Relaxed structures: R-3m Sb2Te3(0001) on P63/mmc TlInS2(0001)

3 cells of Sb2Te3(0001) on 4 of TlInS2(0001), with [1-100] along [11-20]; the film is strained by +3.6% and +3.6% in the plane and −5.0% along its normal. The learned potential PET-MAD placed the film on the substrate, for up to three pairs of terminations. DFT then relaxed up to 6 Å on each side of the interface, with the rest of the substrate held and the rest of the film rigid, and the same atoms of each slab alone.

The interface (12 In, 24 S, 18 Sb, 27 Te and 12 Tl atoms), relaxed in r2SCAN+rVV10:
93
Lattice="-7.6843 0 0 3.8422 -6.6548 0 0 0 64.8" pbc="T T F"
Tl -1.889 -5.525 6.808
Tl -3.81 -2.198 6.808
S -3.827 -4.425 8.746
S -5.748 -1.098 8.746
S -0.015 -4.443 8.783
S -1.936 -1.115 8.783
In 0.019 -6.643 10.203
In -1.902 -3.315 10.203
In 1.902 -3.336 10.205
In -0.019 -0.008 10.205
S -1.944 -5.557 11.644
S 1.937 -5.534 11.649
S -3.865 -2.229 11.644
S 0.016 -2.207 11.649
Tl -3.842 -4.436 13.921
Tl 0 -4.436 13.921
Tl -5.763 -1.109 13.921
Tl -1.921 -1.109 13.921
S -1.921 -5.546 16.194
S 1.921 -5.546 16.194
S -3.842 -2.218 16.194
S 0 -2.218 16.194
In -1.921 -3.327 17.638
In 1.921 -3.327 17.638
In -3.842 0 17.638
In 0 0 17.638
S -3.842 -4.436 19.081
S 0 -4.436 19.081
S -5.763 -1.109 19.081
S -1.921 -1.109 19.081
Tl -1.921 -5.546 21.354
Tl 1.921 -5.546 21.354
Tl -3.842 -2.218 21.354
Tl 0 -2.218 21.354
S -3.834 -4.416 23.593
S -0.009 -4.432 23.584
S -5.748 -1.102 23.59
S -1.938 -1.115 23.588
In 0.015 -6.649 25.027
In -1.915 -3.305 25.033
In -0.013 0 25.039
In 1.901 -3.33 25.067
S -1.906 -5.533 26.452
S 1.924 -5.546 26.457
S -3.874 -2.222 26.521
S -0.004 -2.2 26.463
Tl -3.852 -4.535 28.388
Tl -5.862 -1.046 28.404
Te -0.939 -4.949 31.138
Te -0.942 -0.51 31.145
Te -4.761 -2.746 31.239
Sb -3.478 -4.969 32.807
Sb 0.312 -2.72 32.809
Sb -3.488 -0.471 32.813
Te 1.627 -4.946 34.704
Te -2.212 -2.729 34.703
Te -6.05 -0.527 34.715
Sb -0.934 -4.947 36.633
Sb -4.776 -2.729 36.633
Sb -0.934 -0.51 36.633
Te -3.493 -4.95 38.261
Te 0.349 -2.731 38.261
Te -3.493 -0.513 38.261
Te 1.633 -4.95 41.072
Te -2.209 -2.732 41.072
Te -6.051 -0.513 41.072
Sb -0.931 -4.948 42.699
Sb -4.773 -2.729 42.699
Sb -0.931 -0.511 42.699
Te -3.491 -4.95 44.596
Te 0.351 -2.731 44.596
Te -3.491 -0.513 44.596
Sb 1.628 -4.947 46.496
Sb -2.215 -2.729 46.496
Sb -6.057 -0.51 46.496
Te -0.932 -4.95 48.123
Te -4.774 -2.731 48.123
Te -0.932 -0.513 48.123
Te -3.489 -4.95 50.934
Te 0.353 -2.732 50.934
Te -3.489 -0.513 50.934
Sb 1.631 -4.948 52.562
Sb -2.212 -2.729 52.562
Sb -6.054 -0.511 52.562
Te -0.932 -4.949 54.46
Te -4.774 -2.731 54.46
Te -0.932 -0.513 54.46
Sb -3.497 -4.946 56.378
Sb 0.345 -2.727 56.378
Sb -3.497 -0.509 56.378
Te 1.63 -4.949 58
Te -2.212 -2.731 58
Te -6.054 -0.513 58

The strained slab of R-3m Sb2Te3(0001) alone (18 Sb and 27 Te atoms), relaxed in r2SCAN+rVV10:
45
Lattice="-7.6843 0 0 3.8422 -6.6548 0 0 0 40.32" pbc="T T F"
Te -0.933 -4.946 6.756
Te -4.777 -2.728 6.755
Te -0.932 -0.511 6.756
Sb -3.494 -4.943 8.377
Sb 0.349 -2.725 8.38
Sb -3.494 -0.507 8.377
Te 1.628 -4.943 10.296
Te -2.216 -2.725 10.295
Te -6.056 -0.508 10.296
Sb -0.937 -4.942 12.197
Sb -4.779 -2.724 12.197
Sb -0.937 -0.505 12.197
Te -3.497 -4.944 13.825
Te 0.346 -2.726 13.825
Te -3.497 -0.508 13.825
Te 1.63 -4.945 16.636
Te -2.212 -2.726 16.636
Te -6.054 -0.508 16.636
Sb -0.934 -4.942 18.264
Sb -4.776 -2.724 18.264
Sb -0.934 -0.506 18.264
Te -3.494 -4.944 20.16
Te 0.348 -2.726 20.16
Te -3.494 -0.508 20.16
Sb 1.624 -4.942 22.06
Sb -2.218 -2.724 22.06
Sb -6.06 -0.505 22.06
Te -0.935 -4.944 23.688
Te -4.777 -2.726 23.688
Te -0.935 -0.508 23.688
Te -3.493 -4.945 26.499
Te 0.35 -2.726 26.499
Te -3.493 -0.508 26.499
Sb 1.627 -4.942 28.126
Sb -2.215 -2.724 28.126
Sb -6.057 -0.506 28.126
Te -0.935 -4.944 30.024
Te -4.777 -2.726 30.024
Te -0.935 -0.507 30.024
Sb -3.5 -4.941 31.942
Sb 0.342 -2.722 31.942
Sb -3.5 -0.504 31.942
Te 1.627 -4.944 33.565
Te -2.216 -2.726 33.565
Te -6.058 -0.507 33.565
